Relaxed surfaces of SbAgSSe (Pnma)

Miller indices refer to the conventional cell with roughly a = 6.3 Å, b = 4.0 Å, c = 16.0 Å. A slab's termination, or an adsorbate's site, needn't be the most stable one. Unless it was free, the lattice is the bulk crystal's, which may come from another functional.

A (211) slab (20 Ag, 20 S, 20 Sb and 20 Se atoms), relaxed in r2SCAN+D4 with the first 30 atoms held:
80
Lattice="10.1524 0 0 3.1008 16.1541 0 0 0 27.5872" pbc="T T F"
Se 9.81 11.358 11.516
S 0.862 1.808 11.563
Ag 7.997 5.906 11.59
Se 4.733 13.898 11.91
Sb 6.407 1.387 12.091
Sb 7.972 9.461 12.11
S 5.938 7.21 12.401
S 3.364 9.703 12.741
Sb 11.483 7.452 13.032
Sb 13.048 15.526 13.05
Se 4.569 3.014 13.232
Ag 9.972 2.917 13.631
Se 9.645 5.555 13.626
Ag 11.458 11.006 13.551
S 8.44 15.104 13.578
S 7.914 1.429 14.009
Ag 4.896 5.527 14.036
Se 6.709 10.978 13.962
Ag 6.382 13.616 13.956
Se 11.785 13.519 14.355
Sb 3.306 1.007 14.537
Sb 4.871 9.082 14.555
S 2.838 6.831 14.846
S 10.416 9.323 15.187
Sb 8.382 7.072 15.477
Sb 9.947 15.147 15.496
Se 1.468 2.635 15.677
Ag 8.357 10.627 15.997
S 5.339 14.725 16.024
Se 6.544 5.176 16.071
Sb 2.346 1.766 7.451
S 9.608 10.269 7.884
Se 10.571 3.469 8.015
Sb 7.867 8.532 8.324
Se 5.44 6.408 8.586
S 4.511 15.939 8.651
Se 2.776 11.538 8.755
S 4.099 2.023 9.083
Se 7.864 14.456 9.235
Ag 5.482 4.049 9.496
Ag 10.852 5.47 9.588
Sb 9.464 1.628 9.686
Sb 11.179 9.89 9.688
Ag 6.952 12.238 9.802
S 9.224 7.38 9.941
Ag 12.12 13.539 9.95
S 6.541 9.915 10.12
Sb 4.367 7.668 10.479
Sb 6.182 15.891 10.54
Se 7.666 3.376 10.809
Ag 3.003 3.181 11.082
Ag 3.966 11.5 11.091
S 11.493 15.472 11.17
Se 2.59 5.811 11.305
Ag 9.27 13.99 11.404
Ag 7.084 2.544 16.183
Se 3.611 10.722 16.282
S 4.861 1.061 16.417
Ag 2.235 5.034 16.496
Ag 3.199 13.353 16.505
Se 8.688 13.157 16.778
Sb 10.172 0.642 17.047
Sb 1.834 8.865 17.109
S 9.813 6.619 17.468
Ag 4.234 2.994 17.637
S 7.13 9.153 17.647
Ag 9.402 4.295 17.785
Sb 5.175 6.644 17.899
Sb 6.89 14.905 17.902
Ag 5.502 11.063 17.999
Ag 10.872 12.484 18.092
Se 8.49 2.077 18.352
S 12.255 14.51 18.505
Se 3.426 4.995 18.832
S 1.691 0.594 18.936
Se 10.914 10.125 19.002
Sb 8.487 8.001 19.264
Se 5.783 13.064 19.573
S 6.746 6.264 19.704
Sb 3.855 14.767 20.136

A (211) slab (32 Ag, 32 S, 32 Sb and 32 Se atoms), relaxed in r2SCAN+D4 with the first 32 atoms held:
128
Lattice="10.1524 0 0 3.1008 16.1541 0 0 0 34.9244" pbc="T T F"
S 10.416 9.323 15.187
Sb 8.382 7.072 15.477
Sb 9.947 15.147 15.496
Se 1.468 2.635 15.677
Ag 8.357 10.627 15.997
S 5.339 14.725 16.024
Ag 6.871 2.538 16.077
Se 6.544 5.176 16.071
Se 3.608 10.599 16.407
Ag 3.281 13.237 16.402
S 4.813 1.05 16.455
Ag 1.795 5.148 16.481
Se 8.684 13.14 16.801
Sb 0.205 0.628 16.983
Sb 1.77 8.702 17.001
S 9.889 6.452 17.292
S 7.315 8.944 17.632
Sb 5.281 6.693 17.923
Sb 6.846 14.767 17.942
Se 8.52 2.256 18.123
Ag 5.257 10.248 18.443
Ag 3.77 2.159 18.523
Se 3.444 4.797 18.517
S 12.391 14.346 18.47
Ag 10.333 12.858 18.848
S 1.712 0.671 18.9
Ag 8.847 4.768 18.927
Se 10.66 10.22 18.853
Se 5.583 12.76 19.247
Sb 7.257 0.249 19.429
Sb 8.822 8.323 19.447
S 6.789 6.072 19.738
Sb 2.256 1.736 7.432
S 9.709 10.178 7.909
Se 10.511 3.465 8.021
Sb 7.971 8.463 8.37
Se 5.37 6.431 8.533
S 4.486 15.925 8.703
Se 2.801 11.534 8.806
S 4.049 2.036 9.014
Se 7.887 14.438 9.314
Ag 5.387 4.083 9.456
Sb 9.386 1.602 9.688
Ag 10.972 5.345 9.687
Sb 11.277 9.803 9.718
Ag 7.087 12.178 9.933
S 9.256 7.265 10.014
Ag 12.115 13.517 10.021
S 6.683 9.834 10.172
Sb 4.352 7.733 10.41
Sb 6.212 15.937 10.545
Se 7.545 3.336 10.776
Ag 2.916 3.211 10.996
Ag 4.1 11.528 11.074
S 11.512 15.472 11.224
Se 2.676 5.858 11.384
Ag 9.352 13.825 11.434
S 0.765 1.903 11.551
Ag 7.891 5.8 11.643
Se 9.9 11.178 11.564
Se 4.801 13.949 11.894
Sb 6.317 1.382 12.131
Sb 8.04 9.231 12.198
S 5.913 7.24 12.337
S 3.386 9.783 12.752
Sb 11.497 7.491 13.059
Sb 13.118 15.553 13.069
Se 4.481 3.014 13.197
Se 9.663 5.579 13.643
Ag 11.535 11.05 13.641
S 8.467 15.031 13.565
Ag 9.921 2.93 13.66
Se 6.786 10.916 13.836
S 7.875 1.418 14.017
Ag 4.937 5.526 13.998
Ag 6.403 13.581 13.975
Se 11.822 13.558 14.366
Sb 4.864 9.072 14.527
Sb 3.286 0.993 14.551
S 2.87 6.881 14.871
S 4.181 8.515 20.053
Sb 2.187 6.324 20.398
Sb 3.766 14.403 20.373
Se 5.382 1.837 20.558
Ag 0.649 1.815 20.95
Ag 2.115 9.869 20.926
S 9.329 13.978 20.907
Se 10.418 4.48 21.089
Ag 5.669 4.346 21.283
Se 7.541 9.817 21.281
Ag 7.283 12.465 21.265
S 8.737 0.365 21.359
Se 2.57 12.381 21.727
Sb 5.707 7.905 21.865
Sb 7.187 15.997 21.855
S 3.666 5.613 22.172
S 11.291 8.155 22.587
Sb 9.164 6.165 22.727
Sb 10.887 14.014 22.794
Se 2.251 1.447 23.03
Ag 9.313 9.595 23.281
Se 7.304 4.218 23.36
S 6.286 13.493 23.373
Ag 7.852 1.571 23.491
Se 4.376 9.538 23.54
S 8.792 16.077 23.701
Ag 2.952 3.867 23.85
Ag 4.136 12.185 23.928
Se 9.66 12.06 24.148
Sb 3.94 15.612 24.379
Sb 2.699 7.663 24.515
S 10.521 5.562 24.752
Ag 5.09 1.879 24.903
S 7.948 8.13 24.911
Ag 10.117 3.218 24.991
Sb 5.927 5.593 25.206
Ag 6.232 10.051 25.237
Sb 7.818 13.794 25.236
Ag 11.818 11.313 25.468
Se 9.317 0.958 25.611
S 3.002 13.359 25.911
Se 4.25 3.862 26.119
S 5.667 15.625 26.222
Se 11.834 8.965 26.392
Sb 9.233 6.933 26.555
Se 6.693 11.931 26.903
S 7.495 5.218 27.016
Sb 4.796 13.66 27.492

A (001) slab (4 Ag, 4 S, 4 Sb and 4 Se atoms), relaxed in r2SCAN+D4:
16
Lattice="3.9674 0 0 0 6.3333 0 0 0 27.7925" pbc="T T F"
Se 2.976 4.442 6.921
Ag 2.976 1.964 7.546
S 0.992 0.842 8.593
Sb 0.992 4.745 8.734
Sb 2.976 1.496 10.931
S 2.976 5.409 11.083
Ag 0.992 4.55 12.445
Se 0.992 1.925 12.707
Se 0.992 5.092 15.085
Ag 0.992 1.383 15.347
S 2.976 2.242 16.709
Sb 2.976 4.662 16.862
Sb 0.992 1.578 19.058
S 0.992 4.008 19.2
Ag 2.976 5.131 20.246
Se 2.976 1.276 20.872

A (102) slab (12 Ag, 12 S, 12 Sb and 12 Se atoms), relaxed in r2SCAN+D4:
48
Lattice="3.9674 0 0 0 20.3782 0 0 0 29.0063" pbc="T T F"
S 2.976 4.794 7.159
Ag 0.992 3.385 7.756
S 2.976 18.881 8.154
Se 2.976 10.673 8.431
Sb 0.992 17.01 8.76
Sb 2.976 6.37 8.903
Ag 2.976 13.11 8.876
Se 0.992 1.424 9.378
Se 2.976 15.359 9.866
Sb 0.992 9.804 10.078
Sb 2.976 20.134 10.219
Se 0.992 5.467 10.48
S 0.992 18.095 10.965
Ag 0.992 2.966 11.502
S 0.992 11.64 11.691
Ag 2.976 13.297 11.708
S 2.976 8.664 12.13
Ag 2.976 17.202 12.373
Ag 0.992 7.111 12.573
S 2.976 2.498 13.072
Sb 2.976 10.485 13.737
Sb 0.992 0.255 13.806
Se 2.976 14.908 13.764
Se 2.976 18.91 14.451
Se 0.992 5.405 14.556
Sb 2.976 3.682 15.2
Se 0.992 9.406 15.242
Sb 0.992 13.83 15.269
S 0.992 1.438 15.934
Ag 2.976 17.203 16.433
Ag 0.992 7.113 16.633
S 0.992 15.651 16.877
Ag 0.992 11.017 17.298
S 2.976 12.675 17.316
Ag 2.976 0.971 17.505
S 2.976 6.22 18.041
Se 2.976 18.848 18.526
Sb 0.992 4.18 18.787
Sb 2.976 14.511 18.929
Se 0.992 8.955 19.14
Se 2.976 2.513 19.629
Ag 0.992 11.205 20.131
Sb 0.992 17.945 20.103
Sb 2.976 7.305 20.246
Se 0.992 13.642 20.575
S 0.992 5.434 20.852
Ag 2.976 0.552 21.25
S 0.992 19.521 21.847

A (013) slab (16 Ag, 16 S, 16 Sb and 16 Se atoms), relaxed in r2SCAN+D4 with the first 16 atoms held:
64
Lattice="6.3333 0 0 0 19.9121 0 0 0 27.0357" pbc="T T F"
Se 1.111 5.133 12.75
Ag 4.802 5.105 12.729
Se 2.056 15.089 12.75
Ag 4.698 15.061 12.729
Sb 1.571 2.518 13.274
Sb 1.595 12.474 13.274
S 3.988 2.787 13.474
S 5.512 12.743 13.474
S 0.821 9.541 13.561
S 2.346 19.497 13.561
Sb 4.738 9.81 13.762
Sb 4.762 19.766 13.762
Ag 1.635 7.222 14.307
Se 4.277 7.194 14.286
Ag 1.532 17.178 14.307
Se 5.222 17.15 14.286
S 2.261 4.321 7.123
S 0.906 14.277 7.123
Sb 4.536 4.469 7.703
Sb 4.964 14.425 7.703
Se 5.128 1.897 7.944
Se 4.372 11.853 7.944
Ag 1.315 2.35 8.361
Ag 1.852 12.306 8.361
Se 1.198 7.4 9.167
Se 1.968 17.356 9.167
Sb 1.491 5.022 9.944
Sb 1.676 14.978 9.944
S 4.027 5.057 10.166
S 5.473 15.013 10.166
Ag 5.26 7.284 10.415
Ag 4.24 17.24 10.415
S 2.372 1.567 10.456
S 0.794 11.523 10.456
Sb 4.734 1.986 10.587
Sb 4.766 11.942 10.587
Ag 1.311 8.967 11.184
Se 4.031 9.423 11.19
Ag 1.856 18.923 11.184
Se 5.469 19.379 11.19
Se 0.864 2.904 15.846
Se 2.302 12.86 15.846
Ag 4.477 3.36 15.852
Ag 5.023 13.316 15.852
Sb 1.599 0.386 16.449
Sb 1.567 10.342 16.449
S 3.961 0.805 16.58
Ag 2.094 5.043 16.621
S 5.539 10.761 16.58
Ag 1.073 14.999 16.621
S 0.86 7.271 16.869
S 2.307 17.227 16.869
Sb 4.658 7.306 17.092
Sb 4.842 17.262 17.092
Se 4.365 4.927 17.869
Se 5.135 14.883 17.869
Ag 5.018 0.021 18.674
Ag 4.482 9.977 18.674
Se 1.206 0.475 19.092
Se 1.961 10.431 19.092
Sb 1.37 7.859 19.333
Sb 1.797 17.815 19.333
S 5.427 8.007 19.913
S 4.073 17.963 19.913

A (013) slab (24 Ag, 24 S, 24 Sb and 24 Se atoms), relaxed in r2SCAN+D4 with the first 16 atoms held:
96
Lattice="6.3333 0 0 0 19.9121 0 0 0 33.3969" pbc="T T F"
Ag 4.802 2.734 15.909
Se 1.111 2.762 15.93
Se 2.056 12.718 15.93
Ag 4.698 12.69 15.909
Sb 1.571 0.146 16.454
Sb 1.595 10.102 16.454
S 3.988 0.415 16.655
S 0.821 7.169 16.742
S 5.512 10.371 16.655
S 2.346 17.125 16.742
Sb 4.738 7.438 16.942
Sb 4.762 17.394 16.942
Se 4.277 4.823 17.467
Ag 1.635 4.851 17.488
Ag 1.532 14.807 17.488
Se 5.222 14.779 17.467
S 2.355 4.268 7.07
S 0.811 14.224 7.07
Sb 4.629 4.417 7.68
Sb 4.871 14.373 7.68
Se 5.193 1.856 8.008
Se 4.307 11.812 8.008
Ag 1.386 2.337 8.382
Ag 1.781 12.293 8.382
Se 1.223 7.485 9.161
Se 1.943 17.441 9.161
Sb 1.54 5.069 9.818
Sb 1.627 15.025 9.818
S 4.071 5.087 10.102
S 5.429 15.043 10.102
Ag 5.276 7.333 10.412
Ag 4.224 17.289 10.412
S 2.428 1.591 10.509
S 0.739 11.547 10.509
Sb 4.799 2.007 10.669
Sb 4.701 11.963 10.669
Ag 1.278 8.945 11.281
Se 3.993 9.432 11.263
Ag 1.889 18.901 11.281
Se 5.507 19.388 11.263
Se 1.243 5.183 12.574
Se 1.924 15.139 12.574
Ag 4.939 5.146 12.68
Ag 4.561 15.102 12.68
Sb 1.644 2.543 13.198
Sb 1.522 12.499 13.198
S 4.043 2.878 13.467
S 5.457 12.834 13.467
S 0.718 9.603 13.628
S 2.449 19.559 13.628
Sb 4.622 9.79 13.866
Sb 4.878 19.746 13.866
Ag 1.542 7.224 14.252
Se 4.221 7.183 14.287
Se 5.279 17.139 14.287
Ag 1.624 17.18 14.252
Se 1.054 0.402 19.11
Ag 4.709 0.361 19.145
Ag 4.791 10.317 19.145
Se 2.113 10.358 19.11
Sb 1.712 7.751 19.531
Sb 1.455 17.707 19.531
S 5.615 7.938 19.769
S 3.885 17.894 19.769
S 0.876 4.706 19.93
S 2.29 14.662 19.93
Sb 4.811 5.042 20.199
Sb 4.689 14.998 20.199
Ag 1.773 2.439 20.717
Ag 1.394 12.395 20.717
Se 4.41 2.401 20.823
Se 5.09 12.357 20.823
Se 2.34 8.109 22.134
Ag 5.056 8.596 22.116
Se 0.827 18.065 22.134
Ag 4.444 18.552 22.116
Sb 1.632 5.577 22.728
Sb 1.534 15.533 22.728
S 5.594 5.994 22.888
S 3.906 15.95 22.888
Ag 2.109 0.252 22.985
Ag 1.058 10.208 22.985
S 0.905 2.498 23.295
S 2.262 12.454 23.295
Sb 4.707 2.515 23.579
Sb 4.793 12.471 23.579
Se 4.39 0.1 24.236
Se 5.11 10.056 24.236
Ag 4.553 5.247 25.015
Ag 4.947 15.203 25.015
Se 2.026 5.729 25.389
Se 1.14 15.685 25.389
Sb 1.462 3.168 25.717
Sb 1.705 13.124 25.717
S 5.522 3.316 26.327
S 3.978 13.272 26.327

A (010) slab (12 Ag, 12 S, 12 Sb and 12 Se atoms), relaxed in r2SCAN+D4 with the first 16 atoms held:
48
Lattice="6.3333 0 0 0 15.9634 0 0 0 24.3185" pbc="T T F"
Se 1.111 2.705 11.167
Ag 4.802 2.67 11.167
Ag 1.635 5.311 11.167
Se 4.277 5.276 11.167
Sb 1.595 8.904 11.167
S 5.512 9.239 11.167
S 2.346 14.706 11.167
Sb 4.762 15.041 11.167
Sb 1.571 0.922 13.151
S 3.988 1.258 13.151
S 0.821 6.724 13.151
Sb 4.738 7.06 13.151
Se 2.056 10.687 13.151
Ag 4.698 10.652 13.151
Ag 1.532 13.293 13.151
Se 5.222 13.258 13.151
Se 0.959 2.57 7.145
Se 4.125 5.411 7.145
S 5.27 9.216 7.164
S 2.104 14.729 7.164
Sb 1.216 8.696 7.399
Sb 4.382 15.249 7.399
Ag 4.959 3.207 8.169
Ag 1.793 4.774 8.169
Sb 1.321 0.902 8.998
Sb 4.488 7.079 8.998
S 3.876 1.141 9.079
S 0.709 6.841 9.079
Se 1.962 10.621 9.134
Se 5.129 13.324 9.134
Ag 4.633 10.645 9.21
Ag 1.466 13.301 9.21
Ag 4.867 2.663 15.109
Ag 1.7 5.319 15.109
Se 1.204 2.639 15.185
Se 4.371 5.342 15.185
S 5.624 9.122 15.239
S 2.458 14.823 15.239
Sb 1.845 8.884 15.321
Sb 5.012 15.061 15.321
Ag 4.541 11.189 16.15
Ag 1.374 12.756 16.15
Sb 1.951 0.715 16.919
Sb 5.117 7.267 16.919
S 4.23 1.234 17.154
S 1.063 6.747 17.154
Se 2.208 10.552 17.173
Se 5.375 13.393 17.173

A (013) slab (16 Ag, 16 S, 16 Sb and 16 Se atoms), relaxed in r2SCAN+D4 with the first 32 atoms held:
64
Lattice="6.3333 0 0 0 19.9121 0 0 0 25.5205" pbc="T T F"
Se 1.111 5.133 10.402
Ag 4.802 5.105 10.381
Se 2.056 15.089 10.402
Ag 4.698 15.061 10.381
Sb 1.571 2.518 10.926
Sb 1.595 12.474 10.926
S 3.988 2.787 11.127
S 5.512 12.743 11.127
S 0.821 9.541 11.213
S 2.346 19.497 11.213
Sb 4.738 9.81 11.414
Sb 4.762 19.766 11.414
Se 4.277 7.194 11.938
Se 5.222 17.15 11.938
Ag 1.635 7.222 11.959
Ag 1.532 17.178 11.959
Ag 4.802 2.734 13.561
Se 1.111 2.762 13.582
Se 2.056 12.718 13.582
Ag 4.698 12.69 13.561
Sb 1.571 0.146 14.107
Sb 1.595 10.102 14.107
S 3.988 0.415 14.307
S 5.512 10.371 14.307
S 0.821 7.169 14.394
S 2.346 17.125 14.394
Sb 4.738 7.438 14.595
Sb 4.762 17.394 14.595
Se 4.277 4.823 15.119
Ag 1.635 4.851 15.14
Ag 1.532 14.807 15.14
Se 5.222 14.779 15.119
Se 1.199 7.518 7.014
Se 1.968 17.474 7.014
Sb 1.534 5.128 7.73
Sb 1.633 15.084 7.73
S 3.979 5.105 7.908
S 5.521 15.062 7.908
S 2.231 1.881 8.108
Ag 5.187 7.295 8.104
S 0.936 11.837 8.108
Ag 4.313 17.252 8.104
Sb 4.481 2.373 8.513
Sb 5.019 12.329 8.513
Ag 1.53 9.342 8.797
Ag 1.637 19.298 8.797
Se 4.203 9.613 8.866
Se 5.297 19.569 8.866
Se 1.036 0.343 16.655
Ag 4.696 0.614 16.724
Se 2.131 10.299 16.655
Ag 4.804 10.57 16.724
Sb 1.314 7.583 17.007
Sb 1.852 17.539 17.007
Ag 2.02 2.661 17.416
S 5.398 8.075 17.412
Ag 1.146 12.617 17.416
S 4.102 18.031 17.412
S 0.812 4.851 17.612
S 2.354 14.807 17.612
Sb 4.7 4.828 17.791
Sb 4.8 14.784 17.791
Se 4.365 2.438 18.506
Se 5.135 12.395 18.506

A (112) slab (16 Ag, 16 S, 16 Sb and 16 Se atoms), relaxed in r2SCAN+D4 with the first 28 atoms held:
64
Lattice="7.4733 0 0 -3.261 17.3218 0 0 0 26.0897" pbc="T T F"
Se 2.744 0.02 10.676
S -1.324 12.926 10.808
Ag 3.441 5.713 11.008
Sb 4.44 10.424 11.132
Se 2.167 14.32 11.228
S 6.727 1.294 11.38
S 1.698 3.927 11.611
Se 2.997 8.223 11.763
Sb 0.724 12.119 11.859
Ag 1.723 16.829 11.983
S -0.986 9.617 12.184
Se 5.68 5.201 12.315
Ag 4.407 13.743 12.507
Sb 1.301 1.106 12.693
Sb 5.018 2.81 13.397
Ag -1.349 7.495 13.583
Se -2.623 16.036 13.775
S 4.043 11.621 13.906
Ag 1.335 4.408 14.107
Sb 2.334 9.119 14.23
Se 0.061 13.015 14.326
S 1.36 17.311 14.479
S -0.408 2.621 14.709
Se 0.891 6.918 14.862
Sb -1.383 10.813 14.958
Ag -0.383 15.524 15.081
S 4.381 8.312 15.282
Se 3.574 3.896 15.413
Sb 1.71 4.995 7.411
Se 4.368 0.811 7.527
S 1.01 14.088 7.606
Se 4.373 15.689 7.956
Ag -0.48 16.056 8.201
S 1.273 2.706 8.283
Ag 3.028 10.709 8.257
S 3.881 5.08 8.407
Sb -0.674 12.423 8.353
Se 5.209 9.657 8.69
Ag 4.868 7.197 8.779
Sb 3.147 13.681 8.817
Se 0.142 6.361 9.074
Ag 6.298 0.263 9.165
S 0.88 10.781 9.182
Sb 3.524 2.234 9.443
Sb -0.37 3.982 10.331
Ag 0.635 8.465 10.575
Ag 2.423 12.772 15.515
Sb 3.428 17.256 15.759
Sb 2.794 1.681 16.646
Ag 0.02 3.653 16.925
S 2.178 10.456 16.907
Se 2.915 14.877 17.016
Sb -0.09 7.556 17.272
Ag -1.81 14.04 17.311
Se -2.152 11.581 17.4
Sb 3.732 8.814 17.736
S -0.823 16.157 17.683
S 5.045 1.209 17.807
Ag 0.03 10.528 17.833
Ag 3.537 5.182 17.889
Se 6.157 5.548 18.134
S 2.047 7.15 18.484
Se 1.95 3.105 18.562
Sb 1.348 16.243 18.679

A (011) slab (12 Ag, 12 S, 12 Sb and 12 Se atoms), relaxed in r2SCAN+D4 with the first 16 atoms held:
48
Lattice="6.3333 0 0 0 16.449 0 0 0 24.6323" pbc="T T F"
S 0.821 7.243 11.05
Sb 4.738 7.569 11.131
S 2.346 15.468 11.05
Sb 4.762 15.793 11.131
Ag 4.802 2.831 11.998
Se 1.111 2.865 12.006
Se 2.056 11.089 12.006
Ag 4.698 11.055 11.998
Ag 1.635 5.394 12.635
Se 4.277 5.36 12.626
Ag 1.532 13.618 12.635
Se 5.222 13.584 12.626
Sb 1.571 0.656 13.501
Sb 1.595 8.88 13.501
S 3.988 0.981 13.582
S 5.512 9.206 13.582
S 0.967 8.09 7.347
S 2.199 16.314 7.347
Sb 4.464 0.443 7.533
Sb 5.036 8.667 7.533
Se 1.177 3.611 7.824
Se 1.989 11.835 7.824
Se 4.064 6.477 8.787
Se 5.436 14.701 8.787
Ag 5.24 4.143 8.946
Ag 4.26 12.368 8.946
Ag 1.332 5.882 9.009
Ag 1.835 14.107 9.009
Sb 1.46 1.624 9.404
Sb 1.706 9.848 9.404
S 3.997 1.96 9.554
S 5.503 10.184 9.554
S 0.83 6.265 15.079
S 2.336 14.489 15.079
Sb 4.627 6.601 15.228
Sb 4.873 14.825 15.228
Ag 4.498 2.342 15.623
Ag 5.002 10.567 15.623
Ag 2.074 4.081 15.687
Ag 1.093 12.306 15.687
Se 0.898 1.748 15.846
Se 2.269 9.972 15.846
Se 4.344 4.614 16.808
Se 5.156 12.838 16.808
Sb 1.297 7.782 17.1
Sb 1.869 16.006 17.1
S 4.134 0.135 17.285
S 5.366 8.359 17.285
